Relaxed structures from a DFT study of the intrinsic stacking fault on (111) in a random fcc Cu0.917Al0.083 alloy

They can include metastable forms and reference structures, such as a clean host or a free molecule. Learned potentials proposed many of the starting structures, and made any amorphous part.

The alloy (Al6Cu66), relaxed in r2SCAN:
72
Lattice="7.6341 -4.4075 0 0 8.8151 0 1.2724 0.7346 12.4568" pbc="T T T"
Cu 7.628 -1.483 1.046
Cu 1.27 0.738 1.035
Cu 3.827 0.733 1.036
Cu 2.549 2.944 1.038
Al 1.277 5.15 1.041
Cu 2.557 7.362 1.046
Cu 5.098 -1.48 1.057
Cu 6.359 0.724 1.063
Cu 5.094 2.946 1.054
Cu 7.632 2.955 1.06
Cu 6.361 5.141 1.057
Cu 3.829 5.152 1.051
Cu 7.622 -2.949 3.122
Cu 3.831 -0.741 3.112
Cu 6.359 -0.745 3.126
Al 2.547 1.462 3.107
Cu 5.1 1.471 3.117
Cu 7.62 1.472 3.135
Cu 1.254 3.672 3.125
Cu 3.825 3.687 3.117
Cu 6.355 3.67 3.132
Cu 2.547 5.896 3.127
Cu 5.095 5.878 3.124
Cu 1.26 8.074 3.119
Cu 6.363 -2.208 5.195
Cu 2.521 -0.026 5.174
Cu 5.098 -0.008 5.179
Cu 7.617 -0.005 5.206
Cu 1.257 2.189 5.206
Cu 3.829 2.207 5.186
Cu 6.356 2.201 5.204
Al 2.539 4.416 5.212
Cu 5.097 4.411 5.203
Cu 7.617 4.396 5.198
Cu 1.25 6.612 5.202
Cu 3.824 6.617 5.195
Al 3.768 0.703 7.215
Cu 5.096 -1.485 7.262
Cu 7.625 -1.472 7.274
Cu 1.24 0.721 7.269
Cu 6.347 0.729 7.279
Cu 2.528 2.937 7.283
Cu 5.079 2.936 7.286
Cu 7.618 2.934 7.27
Cu 1.257 5.135 7.284
Cu 3.82 5.142 7.285
Cu 6.356 5.146 7.264
Cu 2.524 7.317 7.268
Cu 7.64 -2.931 9.343
Cu 3.832 -0.737 9.336
Cu 2.551 1.468 9.345
Cu 7.659 1.464 9.34
Cu 1.274 3.664 9.35
Cu 6.367 3.709 9.34
Cu 2.55 5.875 9.349
Cu 5.093 5.885 9.346
Cu 1.287 8.086 9.341
Cu 6.38 -0.744 9.355
Al 5.13 1.495 9.419
Cu 3.811 3.691 9.358
Cu 5.1 -1.461 11.43
Cu 7.645 -1.476 11.435
Cu 1.278 0.748 11.428
Cu 3.813 0.739 11.433
Cu 2.552 2.942 11.423
Al 7.639 2.939 11.422
Cu 5.087 2.966 11.448
Cu 1.285 5.124 11.419
Cu 3.833 5.157 11.42
Cu 6.363 5.162 11.433
Cu 2.561 7.366 11.417
Cu 6.383 0.709 11.453

The alloy (Al6Cu66), relaxed in r2SCAN:
72
Lattice="7.6338 -4.4074 0 0 8.8148 0 -1.2723 0.7346 12.4686" pbc="T T T"
Cu 6.369 3.689 1.047
Cu 5.081 -2.924 1.062
Cu 1.297 -0.725 1.068
Cu 3.826 -0.725 1.063
Cu 6.341 -0.694 1.054
Al 0.005 1.541 1.134
Cu 2.566 1.483 1.072
Cu 5.093 1.488 1.056
Cu 1.304 3.706 1.052
Cu 3.828 3.678 1.053
Cu 0.009 5.906 1.051
Cu 2.562 5.886 1.056
Cu 3.809 -2.186 3.134
Cu 0.013 -0.005 3.139
Cu 2.553 0.014 3.143
Cu 5.069 0.027 3.145
Cu 3.823 2.22 3.14
Cu 6.363 2.22 3.132
Al -0.003 4.421 3.132
Cu 2.563 4.418 3.133
Cu 5.089 4.411 3.117
Cu 1.289 6.623 3.136
Cu 6.331 -2.182 3.158
Cu 1.294 2.215 3.169
Cu 2.548 -1.456 5.207
Cu 5.076 -1.444 5.218
Cu 1.279 0.731 5.226
Cu 3.806 0.749 5.218
Cu 6.351 0.74 5.23
Cu -0.004 2.946 5.241
Cu 2.54 2.936 5.212
Cu 5.086 2.926 5.198
Cu 1.275 5.138 5.214
Cu 3.816 5.145 5.189
Al 6.365 5.135 5.207
Cu 0.01 7.329 5.213
Cu 5.096 -2.922 7.278
Cu 3.816 -0.717 7.296
Cu 6.355 -0.731 7.31
Cu -0.003 1.463 7.306
Cu 2.526 1.46 7.289
Cu 5.079 1.458 7.288
Cu 3.799 3.642 7.252
Cu 6.366 3.643 7.273
Cu 1.256 3.654 7.302
Cu -0.009 5.858 7.298
Al 2.544 5.875 7.292
Cu 1.268 8.075 7.296
Al 5.034 4.363 9.295
Cu 3.809 -2.195 9.378
Cu 6.351 -2.216 9.379
Cu 2.535 -0.013 9.365
Cu 5.086 -0.011 9.374
Cu 1.259 2.184 9.373
Cu 3.788 2.166 9.354
Cu 6.356 2.171 9.36
Cu -0.013 4.389 9.381
Cu 2.51 4.38 9.371
Cu 1.263 6.597 9.377
Cu -0.008 8.788 9.36
Cu 2.552 -1.47 11.446
Cu 1.303 0.727 11.441
Cu 3.819 0.729 11.438
Cu 6.367 0.727 11.446
Cu 2.551 2.933 11.45
Cu 5.085 2.917 11.43
Cu 1.287 5.14 11.445
Cu 3.82 5.138 11.435
Cu 0.019 7.318 11.449
Cu 5.1 -1.468 11.466
Cu 0.015 2.941 11.457
Al 6.411 5.111 11.454

The alloy (Al6Cu66), relaxed in r2SCAN:
72
Lattice="7.6338 -4.4074 0 0 8.8148 0 0 -1.4691 12.478" pbc="T T T"
Cu 6.37 -3.669 1.045
Cu 5.103 -1.47 1.046
Cu 3.866 0.73 1.044
Cu 6.375 0.729 1.037
Cu 5.105 2.944 1.039
Cu 1.285 5.134 1.049
Cu 3.836 5.145 1.047
Cu 0.011 7.333 1.045
Cu 2.579 -1.494 1.051
Al 1.352 0.715 1.071
Cu 0.017 2.939 1.067
Cu 2.569 2.95 1.057
Cu 3.841 -2.191 3.137
Cu 6.354 -2.176 3.143
Cu 0.003 0.028 3.119
Cu 2.562 0.004 3.146
Cu 5.097 0.011 3.131
Cu 7.63 0.044 3.135
Cu 3.832 2.215 3.133
Cu 6.356 2.216 3.106
Cu 2.578 4.442 3.134
Cu 5.1 4.418 3.121
Cu 1.295 6.625 3.118
Al 1.274 2.283 3.216
Cu 6.36 -3.643 5.206
Cu 2.558 -1.471 5.215
Cu 5.082 -1.446 5.223
Cu 1.27 0.746 5.237
Cu 3.806 0.735 5.204
Cu 6.348 0.737 5.2
Cu 5.088 2.948 5.194
Cu 2.56 2.95 5.239
Cu 1.287 5.137 5.206
Cu 3.833 5.162 5.207
Al 0.004 7.346 5.184
Cu 7.613 -1.445 5.252
Cu 5.054 1.443 7.248
Cu 5.093 -2.917 7.291
Cu 7.629 -2.926 7.309
Cu 1.27 -0.74 7.287
Cu 3.796 -0.741 7.29
Cu 6.346 -0.732 7.299
Cu 2.525 1.456 7.305
Cu 1.262 3.667 7.31
Al 3.82 3.68 7.304
Cu 6.368 3.695 7.265
Cu 0.002 5.857 7.264
Cu 2.539 5.876 7.291
Al 6.288 2.159 9.274
Cu 7.618 -4.416 9.359
Cu 3.802 -2.217 9.366
Cu 6.354 -2.207 9.373
Cu 2.522 -0.02 9.366
Cu 5.051 -0.033 9.364
Cu 7.623 -0.025 9.37
Cu 1.254 2.191 9.391
Cu 3.771 2.18 9.383
Cu 2.529 4.399 9.39
Cu 5.08 4.42 9.377
Cu 1.254 6.59 9.356
Cu 2.559 -1.492 11.436
Cu 5.091 -1.486 11.436
Cu 6.348 0.713 11.434
Cu 5.073 2.93 11.434
Al 7.617 2.92 11.434
Cu 3.822 5.13 11.448
Cu 6.358 -3.662 11.453
Cu 1.274 0.727 11.452
Cu 3.809 0.718 11.45
Cu 0.001 2.928 11.451
Cu 2.542 2.932 11.459
Cu 1.278 5.116 11.453

The alloy (Al6Cu66), relaxed in r2SCAN:
72
Lattice="7.6338 -4.4074 0 0 8.8148 0 1.2723 0.7346 12.4645" pbc="T T T"
Cu 5.095 -1.462 1.044
Cu 7.635 -1.448 1.047
Cu 3.863 0.741 1.049
Cu 6.378 0.743 1.04
Cu 5.114 2.947 1.047
Cu 2.584 2.964 1.041
Cu 1.285 5.154 1.04
Cu 3.834 5.154 1.047
Al 1.34 0.771 1.146
Cu 7.651 2.944 1.052
Cu 6.366 5.156 1.052
Cu 2.567 7.344 1.054
Cu 7.609 -2.93 3.14
Cu 3.825 -0.727 3.129
Cu 6.35 -0.725 3.119
Cu 5.115 1.478 3.12
Cu 7.638 1.473 3.122
Al 1.286 3.682 3.137
Cu 3.849 3.684 3.12
Cu 6.37 3.676 3.129
Cu 2.557 5.884 3.122
Cu 5.087 5.892 3.121
Cu 1.281 8.058 3.142
Cu 2.605 1.486 3.162
Cu 5.09 -1.464 5.202
Cu 7.615 -1.453 5.212
Al 1.276 0.726 5.199
Cu 3.838 0.73 5.223
Cu 6.359 0.741 5.213
Cu 2.55 2.947 5.233
Cu 5.077 2.925 5.198
Cu 7.628 2.925 5.202
Cu 3.808 5.132 5.202
Cu 6.346 5.131 5.195
Cu 1.269 5.156 5.22
Cu 2.559 7.331 5.209
Cu 6.331 3.638 7.248
Cu 7.633 -2.921 7.27
Cu 3.808 -0.735 7.296
Cu 6.354 -0.719 7.297
Cu 2.54 1.465 7.292
Cu 5.075 1.458 7.296
Cu 7.623 1.459 7.287
Cu 1.262 3.679 7.295
Cu 3.801 3.656 7.298
Cu 2.532 5.864 7.296
Al 5.077 5.873 7.28
Cu 1.274 8.055 7.269
Al 7.57 4.369 9.276
Cu 6.345 -2.191 9.37
Cu 2.528 -0.011 9.361
Cu 5.073 -0.007 9.374
Cu 7.626 -0.003 9.366
Cu 1.257 2.203 9.362
Cu 3.799 2.19 9.364
Cu 6.335 2.172 9.359
Cu 2.527 4.397 9.368
Cu 5.05 4.389 9.375
Cu 1.263 6.589 9.355
Cu 3.801 6.608 9.375
Cu 5.086 -1.469 11.446
Cu 7.624 -1.447 11.441
Al 1.27 0.741 11.444
Cu 3.824 0.732 11.447
Cu 6.365 0.731 11.437
Cu 2.548 2.949 11.444
Cu 5.093 2.933 11.439
Cu 7.634 2.93 11.431
Cu 1.275 5.144 11.434
Cu 3.816 5.145 11.441
Cu 6.352 5.146 11.435
Cu 2.552 7.333 11.438

The alloy (Al6Cu66), relaxed in r2SCAN:
72
Lattice="7.6338 -4.4074 0 0 8.8148 0 -1.2723 0.7346 12.4658" pbc="T T T"
Cu 5.096 -1.463 1.048
Cu 6.377 0.746 1.04
Cu 5.112 2.946 1.049
Cu -0.001 2.96 1.04
Cu 2.583 2.965 1.037
Cu 1.285 5.157 1.034
Cu 3.834 5.153 1.043
Cu 6.372 -3.661 1.056
Cu 2.567 -1.472 1.053
Cu 3.859 0.743 1.051
Al 1.34 0.775 1.131
Cu 0.017 7.355 1.054
Cu 5.089 -2.927 3.117
Cu 3.829 -0.729 3.124
Cu 6.351 -0.721 3.116
Cu -0.014 1.48 3.143
Cu 5.104 1.477 3.117
Al 1.277 3.68 3.125
Cu 3.842 3.679 3.115
Cu 6.364 3.674 3.125
Cu 0.001 5.883 3.117
Cu 2.56 5.885 3.116
Cu 1.288 8.07 3.142
Cu 2.586 1.478 3.159
Cu 3.82 -2.194 5.189
Cu 6.358 -2.18 5.202
Al -0.002 0.002 5.214
Cu 2.557 -0.008 5.215
Cu 5.088 0.006 5.197
Cu 1.285 2.205 5.219
Cu 3.83 2.197 5.205
Cu 6.349 2.193 5.194
Cu -0.01 4.408 5.211
Cu 2.555 4.402 5.194
Cu 5.083 4.415 5.188
Cu 1.265 6.598 5.2
Cu 5.095 -2.928 7.259
Cu 3.825 -0.727 7.293
Cu 6.35 -0.728 7.286
Cu -0.011 1.474 7.286
Cu 2.528 1.458 7.292
Cu 5.078 1.458 7.284
Cu 3.784 3.634 7.252
Cu 6.355 3.649 7.264
Cu 1.249 3.659 7.291
Cu -0.016 5.872 7.291
Al 2.54 5.868 7.28
Cu 1.27 8.079 7.301
Al 5.022 4.366 9.273
Cu 3.8 -2.194 9.368
Cu 6.346 -2.202 9.355
Cu 2.533 -0.009 9.374
Cu 5.084 -0.003 9.369
Cu 1.255 2.187 9.366
Cu 3.788 2.166 9.362
Cu 6.351 2.183 9.358
Cu -0.018 4.398 9.364
Cu 2.502 4.385 9.372
Cu 1.257 6.606 9.374
Cu -0.019 8.804 9.355
Al 6.36 -3.669 11.434
Cu 5.078 -1.452 11.439
Cu 1.281 0.732 11.444
Cu 3.82 0.729 11.441
Cu 6.365 0.737 11.432
Cu 0.007 2.948 11.44
Cu 2.549 2.932 11.438
Cu 5.086 2.929 11.43
Cu 1.27 5.145 11.436
Cu 3.808 5.141 11.435
Cu 0.005 7.334 11.436
Cu 2.542 7.345 11.444

The alloy (Al6Cu66), relaxed in r2SCAN:
72
Lattice="7.6338 -4.4074 0 0 8.8148 0 0 -1.4691 12.4675" pbc="T T T"
Cu 6.37 -3.661 1.047
Cu 5.094 -1.464 1.044
Cu 7.627 -1.449 1.036
Cu 6.375 0.745 1.036
Cu 5.112 2.946 1.042
Cu 2.584 2.962 1.034
Cu 1.286 5.153 1.031
Cu 3.835 5.15 1.034
Cu 0.02 7.356 1.048
Cu 2.569 -1.474 1.056
Cu 3.861 0.745 1.055
Al 1.339 0.77 1.128
Cu 5.085 -2.928 3.112
Cu 7.614 -2.932 3.141
Cu 1.29 -0.749 3.143
Cu 3.827 -0.73 3.126
Cu 6.346 -0.725 3.115
Cu 5.107 1.48 3.119
Al 1.276 3.677 3.117
Cu 3.841 3.678 3.113
Cu 6.365 3.674 3.118
Cu 0.004 5.881 3.11
Cu 2.562 5.879 3.117
Cu 2.585 1.476 3.161
Cu 3.814 -2.194 5.187
Cu 6.346 -2.188 5.203
Al 0.004 -0.005 5.216
Cu 2.559 -0.001 5.21
Cu 5.08 0.009 5.187
Cu 7.624 -0.005 5.196
Cu 1.276 2.203 5.218
Cu 3.825 2.205 5.204
Cu 6.362 2.192 5.185
Cu 2.549 4.4 5.197
Cu 5.085 4.416 5.179
Cu 1.281 6.591 5.2
Cu 6.349 0.702 7.245
Cu 5.071 2.938 7.245
Cu 6.356 -3.673 7.288
Cu 2.534 -1.461 7.281
Cu 5.079 -1.466 7.271
Cu 7.626 -1.483 7.28
Cu 1.279 0.733 7.298
Cu 3.812 0.732 7.279
Cu 2.526 2.927 7.282
Cu 1.25 5.126 7.275
Al 3.8 5.149 7.284
Cu 0 7.332 7.272
Al 6.296 2.162 9.27
Cu 7.624 -4.412 9.355
Cu 3.806 -2.204 9.373
Cu 6.349 -2.205 9.362
Cu 2.527 -0.007 9.365
Cu 5.062 -0.028 9.362
Cu 7.621 -0.021 9.355
Cu 1.251 2.198 9.365
Cu 3.775 2.196 9.36
Cu 2.528 4.396 9.37
Cu 5.074 4.405 9.362
Cu 1.268 6.601 9.355
Cu 6.348 -3.657 11.432
Cu 5.093 -1.473 11.444
Cu 1.277 0.746 11.444
Cu 3.822 0.731 11.434
Cu 6.362 0.729 11.428
Cu 0 2.94 11.434
Cu 2.542 2.94 11.435
Cu 5.079 2.936 11.429
Al 7.633 2.945 11.426
Cu 1.283 5.133 11.436
Cu 3.814 5.142 11.443
Cu 2.558 -1.469 11.453

The alloy (Al6Cu66), relaxed in r2SCAN:
72
Lattice="7.6338 -4.4074 0 0 8.8148 0 1.2723 0.7346 12.4581" pbc="T T T"
Cu 7.621 -1.452 1.039
Cu 5.102 2.939 1.047
Cu 7.652 2.947 1.034
Cu 2.574 2.96 1.046
Cu 6.37 5.15 1.035
Cu 1.278 5.153 1.04
Cu 3.825 5.151 1.045
Cu 5.091 -1.467 1.051
Cu 3.852 0.74 1.061
Cu 6.369 0.738 1.051
Al 1.32 0.76 1.103
Cu 2.565 7.338 1.052
Cu 7.615 -2.932 3.132
Cu 3.826 -0.73 3.127
Cu 6.347 -0.723 3.123
Cu 5.1 1.478 3.127
Cu 7.635 1.478 3.113
Al 1.27 3.678 3.121
Cu 3.836 3.677 3.12
Cu 6.366 3.672 3.104
Cu 2.561 5.88 3.118
Cu 5.088 5.882 3.108
Cu 1.291 8.064 3.131
Cu 2.575 1.472 3.154
Cu 6.351 -2.186 5.198
Cu 2.558 -0.002 5.209
Cu 5.085 0.011 5.197
Cu 7.624 0.004 5.206
Cu 1.275 2.205 5.218
Cu 3.825 2.204 5.206
Cu 6.362 2.195 5.189
Cu 2.549 4.402 5.198
Cu 5.091 4.407 5.178
Al 7.642 4.399 5.205
Cu 1.282 6.595 5.197
Cu 3.821 6.619 5.181
Cu 5.086 -1.45 7.266
Cu 7.63 -1.457 7.274
Cu 1.276 0.735 7.288
Cu 3.812 0.732 7.269
Cu 6.355 0.731 7.268
Cu 2.536 2.928 7.274
Cu 5.087 2.923 7.265
Cu 7.634 2.916 7.273
Cu 1.259 5.131 7.272
Al 3.814 5.147 7.277
Cu 6.362 5.157 7.272
Cu 2.543 7.348 7.268
Cu 7.616 -2.916 9.327
Cu 3.809 -0.736 9.349
Cu 6.349 -0.731 9.341
Cu 2.554 1.469 9.343
Cu 5.079 1.454 9.344
Cu 1.275 8.052 9.328
Cu 7.63 1.444 9.352
Cu 1.264 3.666 9.355
Cu 3.801 3.658 9.356
Al 6.36 3.669 9.362
Cu 2.528 5.867 9.35
Cu 5.077 5.898 9.363
Cu 5.085 -1.462 11.434
Cu 7.61 -1.458 11.419
Al 1.23 0.712 11.354
Cu 3.812 0.729 11.44
Cu 6.356 0.727 11.435
Cu 2.532 2.938 11.441
Cu 5.075 2.924 11.431
Cu 7.631 2.905 11.443
Cu 1.274 5.137 11.43
Cu 3.808 5.141 11.43
Cu 6.331 5.147 11.443
Cu 2.551 7.33 11.419
